Relaxed structures: P63/mmc WSe2(0001) on P-3m1 SrMg2Sb2(10-11)

13 cells of WSe2(0001) on 3 of SrMg2Sb2(10-11), with [4-510] along [2-1-1-3]; the film is strained by +4.9% and −2.9% in the plane and +0.0% along its normal. The learned potential PET-MAD placed the film on the substrate, for up to three pairs of terminations. DFT then relaxed up to 6 Å on each side of the interface, with the rest of the substrate held and the rest of the film rigid, and the same atoms of each slab alone.

The interface (42 Mg, 42 Sb, 104 Se, 21 Sr and 52 W atoms), relaxed in r2SCAN+rVV10:
261
Lattice="2.3568 8.8251 0 -14.1408 0 0 0 0 64" pbc="T T F"
Mg -9.428 2.51 7.454
Mg -4.714 2.51 7.454
Mg 0 2.51 7.454
Sb -11.784 3.942 7.812
Sb -7.07 3.942 7.812
Sb -2.357 3.942 7.812
Sr -9.427 6.354 8.171
Sr -4.714 6.354 8.171
Sr 0 6.354 8.171
Sb -11.784 8.712 8.33
Sb -7.071 8.712 8.33
Sb -2.357 8.712 8.33
Mg -11.784 1.259 9.216
Mg -7.07 1.259 9.216
Mg -2.356 1.259 9.216
Mg -11.781 4.345 10.664
Mg -7.068 4.345 10.664
Mg -2.354 4.345 10.664
Sb -9.427 5.801 11.458
Sb -4.714 5.801 11.458
Sb 0 5.801 11.458
Sr -11.784 8.229 11.723
Sr -7.071 8.229 11.723
Sr -2.357 8.229 11.723
Sb -11.784 1.799 12.012
Sb -7.07 1.799 12.012
Sb -2.357 1.799 12.012
Mg -9.427 3.223 12.803
Mg -4.714 3.223 12.803
Mg 0 3.223 12.803
Mg -9.427 6.258 14.289
Mg -4.714 6.258 14.289
Mg 0 6.258 14.289
Sb -11.784 7.683 15.081
Sb -7.07 7.683 15.081
Sb -2.357 7.683 15.081
Sr -11.784 1.272 15.356
Sr -7.07 1.272 15.356
Sr -2.357 1.272 15.356
Sb -9.427 3.687 15.631
Sb -4.714 3.687 15.631
Sb 0 3.687 15.631
Mg -11.784 5.111 16.423
Mg -7.07 5.111 16.423
Mg -2.357 5.111 16.423
Mg -11.784 8.147 17.909
Mg -7.07 8.147 17.909
Mg -2.357 8.147 17.909
Sb -11.784 0.746 18.7
Sb -7.07 0.746 18.7
Sb -2.357 0.746 18.7
Sr -9.427 3.161 18.975
Sr -4.714 3.161 18.975
Sr 0 3.161 18.975
Sb -11.784 5.575 19.25
Sb -7.07 5.575 19.25
Sb -2.357 5.575 19.25
Mg -9.427 7 20.042
Mg -4.714 7 20.042
Mg 0 7 20.042
Mg -11.784 1.21 21.528
Mg -7.07 1.21 21.528
Mg -2.357 1.21 21.528
Sb -9.427 2.634 22.319
Sb -4.714 2.634 22.319
Sb 0 2.634 22.319
Sr -11.784 5.049 22.594
Sr -7.07 5.049 22.594
Sr -2.357 5.049 22.594
Sb -9.427 7.463 22.869
Sb -4.714 7.463 22.869
Sb 0 7.463 22.869
Mg -9.427 0.063 23.661
Mg -4.714 0.063 23.661
Mg 0 0.063 23.661
Mg -9.427 3.098 25.147
Mg -4.714 3.098 25.147
Mg 0 3.098 25.147
Sb -11.784 4.522 25.939
Sb -7.07 4.522 25.939
Sb -2.357 4.522 25.939
Sr -9.432 6.928 26.227
Sr -4.717 6.924 26.233
Sr -0.002 6.926 26.233
Sb -9.432 0.515 26.495
Sb -4.719 0.517 26.5
Sb -0.003 0.518 26.498
Mg -2.359 1.96 27.247
Mg -11.788 1.96 27.251
Mg -7.081 1.957 27.252
Mg -11.795 5.068 28.743
Mg -7.088 5.066 28.738
Mg -2.358 5.065 28.741
Sb -0.006 6.449 29.643
Sb -9.441 6.465 29.627
Sb -4.727 6.437 29.655
Sr -7.086 8.813 29.837
Sr -2.378 8.803 29.842
Sr 2.346 8.823 29.849
Sb -11.79 2.416 30.077
Sb -7.098 2.393 30.073
Sb -2.365 2.411 30.065
Mg -4.745 3.813 30.57
Mg -0.023 3.85 30.645
Mg -9.421 3.873 30.625
Se -5.796 0.045 33.448
Se -8.728 1.386 33.45
Se -8.901 4.774 33.444
Se -3.262 5.467 33.445
Se -11.788 6.149 33.441
Se -6.173 6.833 33.435
Se -9.066 8.201 33.449
Se -0.19 0.716 33.453
Se -3.092 2.068 33.487
Se -11.606 2.752 33.499
Se -5.963 3.449 33.465
Se -0.363 4.114 33.47
Se -0.55 7.523 33.452
W -2.076 0.469 35.127
W -10.597 1.149 35.137
W -4.968 1.831 35.129
W 0.656 2.501 35.125
W -7.87 3.176 35.098
W -2.265 3.857 35.117
W -10.783 4.541 35.12
W -5.148 5.242 35.108
W 0.473 5.921 35.106
W -8.052 6.584 35.097
W -2.429 7.256 35.11
W -10.95 7.931 35.105
W -5.337 8.613 35.098
Se -8.883 4.79 36.748
Se -5.812 0.036 36.759
Se -0.181 0.711 36.766
Se -8.696 1.397 36.763
Se -3.088 2.078 36.788
Se -11.61 2.76 36.792
Se -5.991 3.45 36.761
Se -0.368 4.123 36.757
Se -3.269 5.475 36.767
Se -11.789 6.156 36.766
Se -6.175 6.838 36.757
Se -0.552 7.508 36.772
Se -9.071 8.174 36.766
Se -2.103 0.428 40.006
Se -10.623 1.107 40.006
Se -5.003 1.786 40.006
Se 0.617 2.464 40.006
Se -7.904 3.143 40.006
Se -2.284 3.822 40.006
Se -10.805 4.501 40.006
Se -5.185 5.18 40.006
Se 0.435 5.859 40.006
Se -8.085 6.538 40.006
Se -2.465 7.216 40.006
Se -10.986 7.895 40.006
Se -5.366 8.574 40.006
W -0.218 0.676 41.661
W -8.739 1.355 41.661
W -3.119 2.033 41.661
W -11.639 2.712 41.661
W -6.019 3.391 41.661
W -0.399 4.07 41.661
W -8.92 4.749 41.661
W -3.3 5.428 41.661
W -11.821 6.107 41.661
W -6.201 6.785 41.661
W -0.581 7.464 41.661
W -9.101 8.143 41.661
W -3.481 8.822 41.661
Se -2.102 0.428 43.317
Se -10.623 1.107 43.317
Se -5.003 1.786 43.317
Se 0.617 2.465 43.317
Se -7.903 3.143 43.317
Se -2.283 3.822 43.317
Se -10.804 4.501 43.317
Se -5.184 5.18 43.317
Se 0.436 5.859 43.317
Se -8.085 6.538 43.317
Se -2.465 7.216 43.317
Se -10.985 7.895 43.317
Se -5.365 8.574 43.317
Se -5.839 0.006 46.531
Se -0.219 0.685 46.531
Se -8.74 1.364 46.531
Se -3.12 2.043 46.531
Se -11.64 2.721 46.531
Se -6.02 3.4 46.531
Se -0.4 4.079 46.531
Se -8.921 4.758 46.531
Se -3.301 5.437 46.531
Se -11.822 6.116 46.531
Se -6.202 6.795 46.531
Se -0.582 7.473 46.531
Se -9.102 8.152 46.531
W -2.104 0.437 48.185
W -10.624 1.116 48.185
W -5.005 1.794 48.185
W 0.616 2.473 48.185
W -7.905 3.152 48.185
W -2.285 3.831 48.185
W -10.806 4.51 48.185
W -5.186 5.189 48.185
W 0.434 5.868 48.185
W -8.086 6.546 48.185
W -2.466 7.225 48.185
W -10.987 7.904 48.185
W -5.367 8.583 48.185
Se -5.84 0.006 49.84
Se -0.22 0.685 49.84
Se -8.741 1.364 49.84
Se -3.121 2.043 49.84
Se -11.642 2.722 49.84
Se -6.021 3.401 49.84
Se -0.401 4.079 49.84
Se -8.922 4.758 49.84
Se -3.302 5.437 49.84
Se -11.823 6.116 49.84
Se -6.203 6.795 49.84
Se -0.583 7.474 49.84
Se -9.103 8.152 49.84
Se -2.146 0.356 53.184
Se -10.667 1.035 53.184
Se -5.047 1.714 53.184
Se 0.573 2.393 53.184
Se -7.947 3.072 53.184
Se -2.327 3.751 53.184
Se -10.848 4.429 53.184
Se -5.228 5.108 53.184
Se 0.392 5.787 53.184
Se -8.129 6.466 53.184
Se -2.509 7.145 53.184
Se -11.029 7.824 53.184
Se -5.409 8.502 53.184
W -0.259 0.606 54.833
W -8.78 1.285 54.833
W -3.16 1.964 54.833
W -11.681 2.643 54.833
W -6.061 3.322 54.833
W -0.441 4.001 54.833
W -8.961 4.68 54.833
W -3.341 5.358 54.833
W -11.862 6.037 54.833
W -6.242 6.716 54.833
W -0.622 7.395 54.833
W -9.143 8.074 54.833
W -3.523 8.753 54.833
Se -2.145 0.359 56.486
Se -10.666 1.038 56.486
Se -5.046 1.717 56.486
Se 0.574 2.396 56.486
Se -7.947 3.074 56.486
Se -2.326 3.753 56.486
Se -10.847 4.432 56.486
Se -5.227 5.111 56.486
Se 0.393 5.79 56.486
Se -8.128 6.469 56.486
Se -2.508 7.147 56.486
Se -11.028 7.826 56.486
Se -5.408 8.505 56.486

The strained slab of P63/mmc WSe2(0001) alone (104 Se and 52 W atoms), relaxed in r2SCAN+rVV10:
156
Lattice="2.3568 8.8251 0 -14.1408 0 0 0 0 38.4" pbc="T T F"
Se -5.837 0.048 7.661
Se -0.217 0.727 7.662
Se -8.738 1.405 7.661
Se -3.118 2.084 7.661
Se -11.639 2.763 7.662
Se -6.018 3.442 7.661
Se -0.398 4.121 7.662
Se -8.919 4.8 7.661
Se -3.299 5.479 7.662
Se -11.82 6.157 7.662
Se -6.2 6.836 7.661
Se -0.58 7.515 7.662
Se -9.1 8.194 7.661
W -2.101 0.478 9.314
W -10.622 1.156 9.314
W -5.002 1.835 9.314
W 0.618 2.514 9.314
W -7.903 3.193 9.314
W -2.283 3.872 9.314
W -10.803 4.551 9.314
W -5.183 5.23 9.314
W 0.437 5.909 9.314
W -8.084 6.587 9.314
W -2.464 7.266 9.314
W -10.985 7.945 9.314
W -5.365 8.624 9.314
Se -5.837 0.047 10.968
Se -0.217 0.726 10.968
Se -8.738 1.405 10.968
Se -3.118 2.084 10.968
Se -11.638 2.762 10.968
Se -6.019 3.441 10.968
Se -0.399 4.12 10.968
Se -8.919 4.799 10.968
Se -3.299 5.478 10.968
Se -11.82 6.157 10.968
Se -6.2 6.836 10.968
Se -0.58 7.515 10.968
Se -9.1 8.193 10.968
Se -2.145 0.393 14.284
Se -10.666 1.072 14.284
Se -5.046 1.751 14.284
Se 0.574 2.43 14.284
Se -7.946 3.109 14.284
Se -2.326 3.788 14.284
Se -10.847 4.466 14.284
Se -5.227 5.145 14.284
Se 0.393 5.824 14.284
Se -8.127 6.503 14.284
Se -2.507 7.182 14.284
Se -11.028 7.861 14.284
Se -5.408 8.54 14.284
W -0.26 0.641 15.94
W -8.781 1.32 15.94
W -3.161 1.999 15.94
W -11.681 2.678 15.94
W -6.061 3.357 15.94
W -0.441 4.035 15.94
W -8.962 4.714 15.94
W -3.342 5.393 15.94
W -11.863 6.072 15.94
W -6.243 6.751 15.94
W -0.623 7.43 15.94
W -9.143 8.109 15.94
W -3.523 8.787 15.94
Se -2.144 0.393 17.595
Se -10.665 1.072 17.595
Se -5.045 1.751 17.595
Se 0.575 2.43 17.595
Se -7.946 3.109 17.595
Se -2.325 3.788 17.595
Se -10.846 4.466 17.595
Se -5.226 5.145 17.595
Se 0.394 5.824 17.595
Se -8.127 6.503 17.595
Se -2.507 7.182 17.595
Se -11.027 7.861 17.595
Se -5.407 8.54 17.595
Se -0.261 0.65 20.81
Se -8.782 1.329 20.81
Se -3.162 2.008 20.81
Se -11.682 2.687 20.81
Se -6.062 3.366 20.81
Se -0.442 4.045 20.81
Se -8.963 4.724 20.81
Se -3.343 5.402 20.81
Se -11.864 6.081 20.81
Se -6.244 6.76 20.81
Se -0.624 7.439 20.81
Se -9.144 8.118 20.81
Se -3.524 8.797 20.81
W -2.146 0.402 22.463
W -10.667 1.081 22.463
W -5.047 1.76 22.463
W 0.574 2.439 22.463
W -7.947 3.118 22.463
W -2.327 3.796 22.463
W -10.848 4.475 22.463
W -5.228 5.154 22.463
W 0.392 5.833 22.463
W -8.129 6.512 22.463
W -2.509 7.191 22.463
W -11.029 7.87 22.463
W -5.409 8.549 22.463
Se -0.262 0.651 24.118
Se -8.783 1.329 24.118
Se -3.163 2.008 24.118
Se -11.684 2.687 24.118
Se -6.064 3.366 24.118
Se -0.443 4.045 24.118
Se -8.964 4.724 24.118
Se -3.344 5.403 24.118
Se -11.865 6.081 24.118
Se -6.245 6.76 24.118
Se -0.625 7.439 24.118
Se -9.146 8.118 24.118
Se -3.525 8.797 24.118
Se -2.188 0.322 27.462
Se -10.709 1.001 27.462
Se -5.089 1.679 27.462
Se 0.531 2.358 27.462
Se -7.989 3.037 27.462
Se -2.369 3.716 27.462
Se -10.89 4.395 27.462
Se -5.27 5.074 27.462
Se 0.35 5.753 27.462
Se -8.171 6.431 27.462
Se -2.551 7.11 27.462
Se -11.072 7.789 27.462
Se -5.451 8.468 27.462
W -0.301 0.572 29.112
W -8.822 1.251 29.112
W -3.202 1.93 29.112
W -11.723 2.608 29.112
W -6.103 3.287 29.112
W -0.483 3.966 29.112
W -9.003 4.645 29.112
W -3.383 5.324 29.112
W -11.904 6.003 29.112
W -6.284 6.682 29.112
W -0.664 7.361 29.112
W -9.185 8.039 29.112
W -3.565 8.718 29.112
Se -2.187 0.325 30.764
Se -10.708 1.003 30.764
Se -5.088 1.682 30.764
Se 0.532 2.361 30.764
Se -7.989 3.04 30.764
Se -2.369 3.719 30.764
Se -10.889 4.398 30.764
Se -5.269 5.077 30.764
Se 0.351 5.755 30.764
Se -8.17 6.434 30.764
Se -2.55 7.113 30.764
Se -11.071 7.792 30.764
Se -5.45 8.471 30.764
